Relaxed structures: Fm-3m Au(111) on P-3m1 CaCd2P2(0001)

9 cells of Au(111) on 4 of CaCd2P2(0001), with [1-10] along [11-20]; the film is strained by −1.9% and −1.9% in the plane and +2.6% along its normal. The learned potential PET-MAD placed the film on the substrate, for up to three pairs of terminations. DFT then relaxed up to 6 Å on each side of the interface, with the rest of the substrate held and the rest of the film rigid, and the same atoms of each slab alone.

The interface (Au45Ca16Cd32P32), relaxed in r2SCAN+rVV10:
125
Lattice="8.5548 0 0 -4.2774 7.4086 0 0 0 51.2" pbc="T T F"
Cd 2.136 1.237 6.577
Cd 6.413 1.237 6.577
Cd -0.003 4.941 6.577
Cd 4.275 4.941 6.577
P -0.004 2.471 7.116
P 4.274 2.471 7.116
P -2.143 6.176 7.116
P 2.135 6.176 7.116
Ca 0 0.002 8.9
Ca 4.278 0.002 8.9
Ca -2.138 3.706 8.9
Ca 2.139 3.706 8.9
P 2.139 1.235 10.558
P 6.416 1.235 10.558
P 0 4.939 10.558
P 4.277 4.939 10.558
Cd 0 2.47 11.395
Cd 4.277 2.47 11.395
Cd -2.139 6.174 11.395
Cd 2.139 6.174 11.395
Cd 2.139 1.235 13.326
Cd 6.416 1.235 13.326
Cd 0 4.939 13.326
Cd 4.277 4.939 13.326
P 0 2.47 14.185
P 4.277 2.47 14.185
P -2.139 6.174 14.185
P 2.139 6.174 14.185
Ca 0 0 15.866
Ca 4.277 0 15.866
Ca -2.139 3.704 15.866
Ca 2.139 3.704 15.866
P 2.139 1.235 17.546
P 6.416 1.235 17.546
P 0 4.939 17.546
P 4.277 4.939 17.546
Cd 0 2.47 18.405
Cd 4.277 2.47 18.405
Cd -2.139 6.174 18.405
Cd 2.139 6.174 18.405
Cd 2.139 1.235 20.337
Cd 6.416 1.235 20.337
Cd 0 4.939 20.337
Cd 4.277 4.939 20.337
P 0 2.47 21.196
P 4.277 2.47 21.196
P -2.139 6.174 21.196
P 2.139 6.174 21.196
Ca 0 0 22.877
Ca 4.277 0 22.877
Ca -2.139 3.704 22.877
Ca 2.139 3.704 22.877
P 2.139 1.235 24.557
P 6.416 1.235 24.557
P 0 4.939 24.557
P 4.277 4.939 24.557
Cd 0 2.47 25.416
Cd 4.277 2.47 25.416
Cd -2.139 6.174 25.416
Cd 2.139 6.174 25.416
Cd 2.139 1.235 27.348
Cd 6.416 1.235 27.348
Cd 0 4.939 27.348
Cd 4.277 4.939 27.348
P -0.001 2.47 28.19
P 4.286 2.47 28.19
P -2.135 6.166 28.19
P 2.142 6.172 28.203
Ca -2.137 3.702 29.9
Ca 2.143 3.717 29.866
Ca 0.014 7.4 29.864
Ca 4.268 7.397 29.866
P 2.137 1.235 31.364
P 6.415 1.227 31.606
P 0.004 4.941 31.607
P 4.269 4.942 31.603
Cd 0.104 2.408 32.304
Cd 4.179 2.407 32.303
Cd -2.135 6.289 32.303
Cd 2.14 6.171 32.519
Au 6.419 1.922 34.125
Au -0.598 4.587 34.126
Au 4.892 4.581 34.111
Au 2.157 4.489 34.928
Au 0.707 6.996 34.928
Au 3.603 6.993 34.929
Au 0.709 2.055 34.974
Au 3.596 2.064 34.976
Au -2.132 6.961 34.977
Au -2.135 3.696 36.295
Au 2.123 1.237 37.342
Au 5.017 1.293 37.3
Au 7.772 1.299 37.292
Au 0.617 3.723 37.292
Au 3.623 3.721 37.3
Au -0.756 6.111 37.3
Au 5 6.105 37.3
Au 2.117 6.18 37.291
Au 0.651 0.438 39.684
Au 3.502 0.438 39.684
Au 6.354 0.438 39.684
Au -0.775 2.907 39.684
Au 2.076 2.907 39.684
Au 4.928 2.907 39.684
Au -2.201 5.377 39.684
Au 0.651 5.377 39.684
Au 3.502 5.377 39.684
Au 0.651 2.079 42.125
Au 3.502 2.079 42.125
Au 6.354 2.079 42.125
Au -0.775 4.549 42.125
Au 2.076 4.549 42.125
Au 4.928 4.549 42.125
Au -2.201 7.018 42.125
Au 0.651 7.018 42.125
Au 3.502 7.018 42.125
Au 2.078 1.257 44.627
Au 4.929 1.257 44.627
Au 7.781 1.257 44.627
Au 0.652 3.727 44.627
Au 3.504 3.727 44.627
Au 6.355 3.727 44.627
Au -0.774 6.196 44.627
Au 2.078 6.196 44.627
Au 4.929 6.196 44.627

The strained slab of Fm-3m Au(111) alone (Au45), relaxed in r2SCAN+rVV10:
45
Lattice="8.5548 0 0 -4.2774 7.4086 0 0 0 23.04" pbc="T T F"
Au 0.762 2.012 6.639
Au 3.613 2.012 6.639
Au 6.465 2.012 6.639
Au -0.664 4.482 6.639
Au 2.188 4.482 6.639
Au 5.039 4.482 6.639
Au -2.09 6.951 6.639
Au 0.762 6.951 6.639
Au 3.613 6.951 6.639
Au -0.686 1.2 9.094
Au 2.166 1.2 9.094
Au 5.017 1.2 9.094
Au -2.112 3.67 9.094
Au 0.74 3.67 9.094
Au 3.592 3.67 9.094
Au -3.537 6.139 9.094
Au -0.686 6.139 9.094
Au 2.166 6.139 9.094
Au 0.695 0.401 11.52
Au 3.547 0.401 11.52
Au 6.398 0.401 11.52
Au -0.73 2.871 11.52
Au 2.121 2.871 11.52
Au 4.973 2.871 11.52
Au -2.156 5.34 11.52
Au 0.695 5.34 11.52
Au 3.547 5.34 11.52
Au 0.696 2.043 13.961
Au 3.547 2.043 13.961
Au 6.399 2.043 13.961
Au -0.73 4.512 13.961
Au 2.121 4.512 13.961
Au 4.973 4.512 13.961
Au -2.156 6.982 13.961
Au 0.696 6.982 13.961
Au 3.547 6.982 13.961
Au 2.123 1.22 16.464
Au 4.974 1.22 16.464
Au 7.826 1.22 16.464
Au 0.697 3.69 16.464
Au 3.548 3.69 16.464
Au 6.4 3.69 16.464
Au -0.729 6.16 16.464
Au 2.123 6.16 16.464
Au 4.974 6.16 16.464
